Relaxed point defects in CdO2Rb2 (P21/c)

Each is one defect in a periodic cell, named by the atoms that it adds and removes. Nearby atoms may have rearranged, and its site needn't be the most stable one. Unless it was free, the lattice is the bulk crystal's, which may come from another functional.

One interstitial O atom (Cd12O25Rb24), relaxed in r2SCAN with the lattice free:
61
Lattice="0.1597 -6.869 6.8882 -8.9514 -6.8536 -1.0954 -0.0102 -20.5551 0.0517" pbc="T T T"
Rb -4.832 -12.067 -0.46
Rb -4.865 -18.942 -0.425
Rb -4.898 -5.145 -0.414
O -8.389 -26.409 0.133
O -8.459 -12.658 0.121
O -8.472 -19.562 0.177
Rb -1.666 -17.964 0.44
Rb -1.647 -11.093 0.513
Rb -1.665 -4.22 0.451
O -5.428 -23.245 0.719
Cd -1.086 -7.548 0.887
O -5.885 -16.908 1.044
Cd -1.125 -14.412 0.963
Cd -1.065 -21.21 1.052
O -5.868 -10.044 1.085
O -3.037 -13.5 1.294
O -2.996 -6.652 1.265
O -2.953 -20.261 1.411
Cd -7.793 -17.816 1.411
Cd -7.774 -10.958 1.422
Cd -8.144 -24.807 1.566
O -6.097 -24 1.803
Rb -7.195 -14.522 1.801
Rb -7.247 -21.429 1.921
Rb -7.25 -28.23 1.986
O -0.424 -9.23 2.235
O -0.443 -22.963 2.297
O -0.53 -16.133 2.302
Rb -4.065 -8.71 2.813
Rb -4.024 -22.364 2.883
Rb -4.089 -15.522 2.869
Rb -4.782 -18.764 2.968
Rb -4.728 -11.942 2.976
Rb -4.551 -25.74 3.081
O -8.324 -18.183 3.563
O -8.317 -11.336 3.56
O -8.584 -25.105 3.696
Rb -1.431 -6.086 3.819
Rb -1.531 -12.927 3.914
Rb -1.772 -19.839 4.147
Cd -0.998 -23.353 4.426
Cd -0.977 -9.643 4.355
O -5.82 -27.648 4.531
Cd -1.127 -16.45 4.456
O -5.796 -13.962 4.5
O -5.772 -20.79 4.552
O -2.897 -10.556 4.687
O -2.891 -24.287 4.816
O -3.032 -17.345 4.801
Cd -7.716 -13.08 4.82
Cd -7.741 -26.786 4.933
Cd -7.69 -19.894 4.89
Rb -7.118 -23.245 5.2
Rb -7.188 -16.34 5.347
Rb -7.133 -30.047 5.435
O -0.358 -21.661 5.747
O -0.32 -14.766 5.669
O -0.42 -7.906 5.709
Rb -3.653 -28.835 6.135
Rb -4.013 -22.233 6.318
Rb -4.067 -15.303 6.314
